Relaxed structures: SbS

The crystal structure of SbS was changed from P-3m1 to wurtzite or zinc blende. The composition was held, and the atoms and the lattice relaxed within each structure's symmetry.

SbS (P-3m1), relaxed in rVV10 (our DFT code):
{"group": "P-3m1", "cell": {"a": 4.051, "c": 22.337}, "sites": [["S", "2c", 0, 0, 0.3457], ["S", "2d", "1/3", "2/3", 0.0583], ["S", "2d", "1/3", "2/3", 0.7979], ["Sb", "2c", 0, 0, 0.1204], ["Sb", "2d", "1/3", "2/3", 0.2815], ["Sb", "2d", "1/3", "2/3", 0.5378]]}

SbS (P-3m1), relaxed in LDA (Quantum ESPRESSO):
{"group": "P-3m1", "cell": {"a": 3.939, "c": 21.216}, "sites": [["S", "2c", 0, 0, 0.3514], ["S", "2d", "1/3", "2/3", 0.0566], ["S", "2d", "1/3", "2/3", 0.7961], ["Sb", "2c", 0, 0, 0.1215], ["Sb", "2d", "1/3", "2/3", 0.2841], ["Sb", "2d", "1/3", "2/3", 0.5393]]}

SbS (P63mc), unstable to distortion according to a learned potential, relaxed in rVV10 (our DFT code) (doubtful):
{"group": "P6_3mc", "cell": {"a": 4.955, "c": 5.665}, "sites": [["S", "2b", "1/3", "2/3", 0.4422], ["Sb", "2b", "1/3", "2/3", 0.9338]]}

SbS (P63mc), unstable to distortion according to a learned potential, relaxed in LDA (Quantum ESPRESSO):
{"group": "P6_3mc", "cell": {"a": 4.796, "c": 5.466}, "sites": [["S", "2b", "1/3", "2/3", 0.4377], ["Sb", "2b", "1/3", "2/3", 0.9383]]}

SbS (P63mc), unstable to distortion according to a learned potential, relaxed in r2SCAN+D3(BJ) (VASP):
{"group": "P6_3mc", "cell": {"a": 4.851, "c": 5.516}, "sites": [["S", "2b", "1/3", "2/3", 0.4378], ["Sb", "2b", "1/3", "2/3", 0.9382]]}

SbS (F-43m), unstable to distortion according to a learned potential, relaxed in rVV10 (our DFT code):
{"group": "F-43m", "cell": {"a": 6.413}, "sites": [["S", "4d", 0.25, 0.25, 0.75], ["Sb", "4a", 0, 0, 0]]}

SbS (F-43m), unstable to distortion according to a learned potential, relaxed in LDA (Quantum ESPRESSO):
{"group": "F-43m", "cell": {"a": 6.235}, "sites": [["S", "4d", 0.25, 0.25, 0.75], ["Sb", "4a", 0, 0, 0]]}

SbS (F-43m), unstable to distortion according to a learned potential, relaxed in r2SCAN+D3(BJ) (VASP):
{"group": "F-43m", "cell": {"a": 6.305}, "sites": [["S", "4d", 0.25, 0.25, 0.75], ["Sb", "4a", 0, 0, 0]]}
